Relaxed structures: NaBaCoH6

In NaBaCoH6, every Na atom was replaced by Li or Ag. Each began in the structure of NaBaCoH6, and the atoms and the lattice relaxed within its symmetry.

NaBaCoH6 (F-43m), relaxed in WC (ABINIT):
{"group": "F-43m", "cell": {"a": 7.517}, "sites": [["Ba", "4b", 0, 0, 0.5], ["Co", "4c", 0.25, 0.25, 0.25], ["H", "24g", 0.0451, 0.25, 0.25], ["Na", "4a", 0, 0, 0]]}

NaBaCoH6 (F-43m), relaxed in r2SCAN-L (VASP):
{"group": "F-43m", "cell": {"a": 7.535}, "sites": [["Ba", "4b", 0, 0, 0.5], ["Co", "4c", 0.25, 0.25, 0.25], ["H", "24g", 0.0445, 0.25, 0.25], ["Na", "4a", 0, 0, 0]]}

LiBaCoH6 (F-43m), unstable to distortion according to a learned potential, relaxed in PBEsol (GPAW):
{"group": "F-43m", "cell": {"a": 7.389}, "sites": [["Ba", "4b", 0, 0, 0.5], ["Co", "4c", 0.25, 0.25, 0.25], ["H", "24g", 0.0411, 0.25, 0.25], ["Li", "4a", 0, 0, 0]]}

LiBaCoH6 (F-43m), unstable to distortion according to a learned potential, relaxed in r2SCAN (VASP):
{"group": "F-43m", "cell": {"a": 7.449}, "sites": [["Ba", "4b", 0, 0, 0.5], ["Co", "4d", 0.25, 0.25, 0.75], ["H", "24g", 0.0431, 0.25, 0.75], ["Li", "4a", 0, 0, 0]]}

LiBaCoH6 (F-43m), unstable to distortion according to a learned potential, relaxed in WC (ABINIT):
{"group": "F-43m", "cell": {"a": 7.383}, "sites": [["Ba", "4b", 0, 0, 0.5], ["Co", "4d", 0.25, 0.25, 0.75], ["H", "24g", 0.0417, 0.25, 0.75], ["Li", "4a", 0, 0, 0]]}

LiBaCoH6 (F-43m), unstable to distortion according to a learned potential, relaxed in r2SCAN-L (VASP):
{"group": "F-43m", "cell": {"a": 7.422}, "sites": [["Ba", "4b", 0, 0, 0.5], ["Co", "4c", 0.25, 0.25, 0.25], ["H", "24g", 0.0418, 0.25, 0.25], ["Li", "4a", 0, 0, 0]]}

AgBaCoH6 (F-43m), unstable to distortion according to a learned potential, relaxed in PBEsol (GPAW):
{"group": "F-43m", "cell": {"a": 7.263}, "sites": [["Ag", "4a", 0, 0, 0], ["Ba", "4b", 0, 0, 0.5], ["Co", "4d", 0.25, 0.25, 0.75], ["H", "24g", 0.0371, 0.25, 0.75]]}

AgBaCoH6 (F-43m), unstable to distortion according to a learned potential, relaxed in r2SCAN (VASP):
{"group": "F-43m", "cell": {"a": 7.371}, "sites": [["Ag", "4a", 0, 0, 0], ["Ba", "4b", 0, 0, 0.5], ["Co", "4d", 0.25, 0.25, 0.75], ["H", "24g", 0.0409, 0.25, 0.75]]}

AgBaCoH6 (F-43m), unstable to distortion according to a learned potential, relaxed in WC (ABINIT):
{"group": "F-43m", "cell": {"a": 7.259}, "sites": [["Ag", "4a", 0, 0, 0], ["Ba", "4b", 0, 0, 0.5], ["Co", "4c", 0.25, 0.25, 0.25], ["H", "24g", 0.0378, 0.25, 0.25]]}

AgBaCoH6 (F-43m), unstable to distortion according to a learned potential, relaxed in r2SCAN-L (VASP):
{"group": "F-43m", "cell": {"a": 7.367}, "sites": [["Ag", "4a", 0, 0, 0], ["Ba", "4b", 0, 0, 0.5], ["Co", "4d", 0.25, 0.25, 0.75], ["H", "24g", 0.0402, 0.25, 0.75]]}

AgBaCoH6 (F-43m), held on the lattice of NaBaCoH6, relaxed in HSE06 (VASP):
{"group": "F-43m", "cell": {"a": 7.561}, "sites": [["Ag", "4a", 0, 0, 0], ["Ba", "4b", 0, 0, 0.5], ["Co", "4d", 0.25, 0.25, 0.75], ["H", "24g", 0.0451, 0.25, 0.75]]}

AgBaCoH6 (F-43m), held on the lattice of NaBaCoH6, relaxed in PBEsol (GPAW):
{"group": "F-43m", "cell": {"a": 7.517}, "sites": [["Ag", "4a", 0, 0, 0], ["Ba", "4b", 0, 0, 0.5], ["Co", "4c", 0.25, 0.25, 0.25], ["H", "24g", 0.0435, 0.25, 0.25]]}

AgBaCoH6 (F-43m), held on the lattice of NaBaCoH6, relaxed in r2SCAN (VASP):
{"group": "F-43m", "cell": {"a": 7.564}, "sites": [["Ag", "4a", 0, 0, 0], ["Ba", "4b", 0, 0, 0.5], ["Co", "4c", 0.25, 0.25, 0.25], ["H", "24g", 0.0455, 0.25, 0.25]]}

AgBaCoH6 (F-43m), held on the lattice of NaBaCoH6, relaxed in WC (ABINIT):
{"group": "F-43m", "cell": {"a": 7.517}, "sites": [["Ag", "4a", 0, 0, 0], ["Ba", "4b", 0, 0, 0.5], ["Co", "4c", 0.25, 0.25, 0.25], ["H", "24g", 0.0443, 0.25, 0.25]]}

AgBaCoH6 (F-43m), held on the lattice of NaBaCoH6, relaxed in r2SCAN-L (VASP):
{"group": "F-43m", "cell": {"a": 7.535}, "sites": [["Ag", "4a", 0, 0, 0], ["Ba", "4b", 0, 0, 0.5], ["Co", "4c", 0.25, 0.25, 0.25], ["H", "24g", 0.0442, 0.25, 0.25]]}
